Relaxed surfaces of Co4B4La7Zn4NaLi (I4mm)

Miller indices refer to the conventional cell with roughly a = 3.6 Å, c = 68.0 Å. A slab's termination, or an adsorbate's site, needn't be the most stable one. Unless it was free, the lattice is the bulk crystal's, which may come from another functional.

A (101) slab (12 B, 12 Co, 21 La, 3 Li, 3 Na and 12 Zn atoms), relaxed in r2SCAN+rVV10 with the first 23 atoms held:
63
Lattice="3.582 0 0 -1.791 34.0118 0 0 0 26.1162" pbc="T T F"
Na 1.791 9.321 11.142
La 1.791 14.154 11.397
La 1.791 18.171 11.609
Co 0 20.633 11.739
B 1.791 21.496 11.784
Zn 1.791 25.209 11.98
Zn 1.791 29.095 12.185
B 1.791 32.809 12.381
Co 0 33.672 12.426
La 0 2.12 12.556
La 0 6.12 12.767
Li 0 11.447 13.048
Zn 0 15.933 13.284
B 0 19.68 13.482
Co 1.791 20.539 13.527
La 0 23.011 13.658
La 0 27.058 13.871
La 0 31.103 14.084
Co 1.791 33.577 14.215
B 1.791 0.425 14.26
Zn 1.791 4.182 14.458
Na 1.791 9.132 14.719
La 1.791 13.965 14.974
La 1.791 18.618 7.974
La 1.791 14.417 8.218
B 1.791 21.477 8.224
Zn 1.791 25.871 8.249
Co 0 20.834 8.324
Zn 1.791 28.829 8.407
B 1.791 33.201 8.844
La 0 2.063 8.897
Co 0 33.83 9.011
La 0 6.243 9.562
Li 0 11.625 9.582
Zn 0 16.341 9.665
La 0 23.238 9.878
B 0 19.778 9.953
Co 1.791 20.648 10.003
La 0 27.246 10.278
La 0 31.273 10.304
B 1.791 0.7 10.74
Co 1.791 33.841 10.699
Zn 1.791 4.175 10.798
Co 0 20.521 15.259
B 1.791 21.4 15.322
La 1.791 17.926 15.392
Zn 1.791 24.824 15.703
Zn 1.791 29.083 15.922
B 1.791 32.526 15.905
Co 0 33.402 15.938
La 0 5.783 16.298
La 0 1.93 16.353
Li 0 11.448 16.882
Co 1.791 20.336 16.947
Zn 0 15.365 17.027
B 0 19.643 17.003
La 0 26.88 17.177
La 0 22.535 17.311
Co 1.791 33.397 17.638
B 1.791 0.063 17.778
La 0 31.179 17.768
Zn 1.791 4.205 18.219
Na 1.791 8.33 18.493

A (1 1 12) slab (20 B, 20 Co, 35 La, 5 Li, 5 Na and 20 Zn atoms), relaxed in r2SCAN+rVV10 with the first 63 atoms held:
105
Lattice="5.0657 0 0 2.5328 37.2094 0 0 0 30.8887" pbc="T T F"
La 2.533 29.148 12.185
Zn 2.533 17.095 12.342
Co 3.799 26.381 12.335
Co 6.332 26.381 12.335
La 2.533 4.92 12.444
B 2.533 11.093 12.431
La 2.533 23.602 12.479
Na 2.533 36.678 12.779
B 5.066 12.666 13.135
La 5.066 18.87 13.136
B 5.066 25.076 13.138
Zn 5.066 31.119 13.067
Zn 5.066 6.633 13.21
Li 2.533 1.498 13.687
La 2.533 14.137 13.793
B 2.533 26.65 13.842
La 2.533 32.804 13.821
Co 1.266 11.36 13.938
Co 3.799 11.36 13.938
Zn 2.533 20.646 13.931
La 2.533 8.593 14.087
La 5.066 28.113 14.497
Co 3.799 25.347 14.647
Co 6.332 25.347 14.647
B 5.066 10.058 14.743
Zn 5.066 16.06 14.654
La 5.066 3.886 14.756
La 5.066 22.568 14.791
Na 5.066 35.643 15.091
B 2.533 11.632 15.447
La 2.533 17.836 15.448
B 2.533 24.041 15.45
Zn 2.533 30.084 15.379
Zn 2.533 5.598 15.522
Li 5.066 0.463 15.999
La 5.066 13.102 16.105
La 5.066 31.769 16.133
Co 1.266 10.326 16.25
Co 3.799 10.326 16.25
Zn 5.066 19.612 16.243
B 5.066 25.615 16.154
La 5.066 7.558 16.399
La 2.533 27.079 16.809
Zn 2.533 15.026 16.966
Co 3.799 24.313 16.959
Co 6.332 24.313 16.959
La 2.533 2.851 17.068
B 2.533 9.024 17.055
La 2.533 21.533 17.103
Na 2.533 34.609 17.403
Zn 5.066 29.05 17.691
Zn 5.066 4.564 17.834
B 5.066 10.598 17.759
La 5.066 16.801 17.76
B 5.066 23.007 17.762
Li 5.066 36.638 18.311
La 2.533 12.068 18.417
La 2.533 30.735 18.445
B 2.533 24.581 18.466
Co 1.266 9.291 18.562
Co 3.799 9.291 18.562
Zn 2.533 18.578 18.555
La 2.533 6.524 18.711
La 2.533 7.343 7.946
Zn 5.066 8.732 8.779
B 5.066 14.863 8.795
La 2.533 16.073 8.883
La 2.533 11.207 9.01
Li 2.533 3.517 9.212
Co 1.21 13.569 9.449
Co 3.856 13.569 9.449
Zn 5.066 17.917 10.128
La 5.066 5.94 10.234
B 5.066 12.2 10.165
Zn 2.533 7.809 10.82
La 2.533 19.779 10.796
B 2.533 13.765 10.879
Li 5.066 2.556 11.397
La 5.066 15.2 11.57
La 5.066 9.671 11.703
Co 1.273 12.392 11.651
Co 3.793 12.392 11.651
Zn 5.066 21.561 11.749
B 5.066 27.633 11.754
B 5.066 8.039 19.142
Zn 5.066 14.109 19.145
Co 3.791 23.275 19.245
Co 6.34 23.275 19.245
La 5.066 25.985 19.192
La 5.066 20.47 19.318
Na 5.066 33.431 19.795
B 2.533 21.896 20.01
La 2.533 15.886 20.096
Zn 2.533 27.858 20.093
B 5.066 23.457 20.73
La 5.066 29.633 20.709
Zn 5.066 17.754 20.768
Co 3.857 22.083 21.443
Co 6.275 22.083 21.443
La 2.533 24.41 21.92
La 2.533 19.577 22.003
B 5.066 20.785 22.094
Zn 5.066 26.826 22.133
Na 2.533 32.096 22.285
La 2.533 28.153 23.003

A (1 1 14) slab (20 B, 20 Co, 35 La, 5 Li, 5 Na and 20 Zn atoms), relaxed in r2SCAN+rVV10 with the first 41 atoms held:
105
Lattice="5.0657 0 0 0 38.3137 0 0 0 26.7644" pbc="T T F"
La 0 10.522 11.466
Co 1.266 13.293 11.484
Co 3.799 13.293 11.484
La 0 16.074 11.507
B 2.533 27.032 11.513
La 2.533 5.783 11.849
Zn 2.533 33.069 11.807
Na 0 0.321 11.855
Zn 0 22.563 12.037
B 2.533 11.945 12.208
B 0 28.561 12.311
Zn 2.533 17.942 12.482
Zn 0 7.446 12.717
La 0 34.705 12.661
Li 2.533 2.292 12.884
B 0 13.473 13.006
La 2.533 24.429 13.011
Co 1.266 27.212 13.035
Co 3.799 27.212 13.035
La 2.533 29.982 13.053
La 0 19.666 13.382
La 2.533 9.35 13.711
Co 1.266 12.121 13.729
Co 3.799 12.121 13.729
La 2.533 14.902 13.752
B 0 25.86 13.758
La 0 4.611 14.094
Zn 0 31.896 14.052
Na 2.533 37.463 14.1
Zn 2.533 21.391 14.282
B 0 10.773 14.454
B 2.533 27.389 14.556
Zn 0 16.769 14.727
La 2.533 33.533 14.906
Zn 2.533 6.274 14.963
Li 0 1.12 15.129
B 2.533 12.301 15.252
La 0 23.257 15.256
Co 1.266 26.04 15.28
Co 3.799 26.04 15.28
La 0 28.81 15.298
B 0 31.049 8.165
La 2.533 27.364 8.284
La 2.533 32.288 8.291
Zn 2.533 20.357 8.362
La 0 36.737 8.484
Li 2.533 4.627 8.602
Zn 0 10.092 8.562
B 0 15.904 8.733
Co 1.205 29.696 8.695
Co 3.861 29.696 8.695
La 2.533 12.232 8.841
La 2.533 17.15 8.829
La 0 22.176 8.828
Co 1.203 14.59 9.347
Co 3.862 14.59 9.347
B 0 28.26 9.301
Na 2.533 1.303 9.505
Zn 0 34 9.544
La 0 7.223 9.589
Zn 2.533 9.047 9.897
Zn 0 19.212 9.862
Zn 2.533 23.661 9.904
B 0 13.16 9.97
B 2.533 29.802 10.123
La 2.533 35.753 10.408
Li 0 3.58 10.506
La 0 25.646 10.75
B 2.533 14.667 10.766
Co 1.269 28.38 10.82
Co 3.797 28.38 10.82
La 0 31.17 10.929
La 2.533 20.718 11.214
La 2.533 18.613 15.551
La 0 8.155 15.845
Co 1.269 10.952 15.944
Co 3.797 10.952 15.944
La 0 13.686 16.013
B 2.533 24.664 15.996
La 2.533 3.556 16.367
Na 0 36.21 16.446
B 2.533 9.528 16.642
B 0 26.172 16.794
Zn 2.533 15.669 16.863
Zn 0 20.118 16.901
Zn 2.533 30.302 16.854
Li 2.533 0.191 17.18
Zn 0 5.295 17.227
La 0 32.113 17.172
Co 1.204 24.742 17.416
Co 3.862 24.742 17.416
B 0 11.077 17.463
La 0 17.155 17.937
La 2.533 22.181 17.933
La 2.533 27.098 17.925
B 0 23.429 18.031
Co 1.206 9.644 18.073
Co 3.859 9.644 18.073
Zn 0 29.242 18.189
La 0 2.498 18.267
Zn 2.533 18.974 18.403
La 2.533 7.056 18.467
La 2.533 11.978 18.475
B 0 8.296 18.611
Na 2.533 34.967 18.642
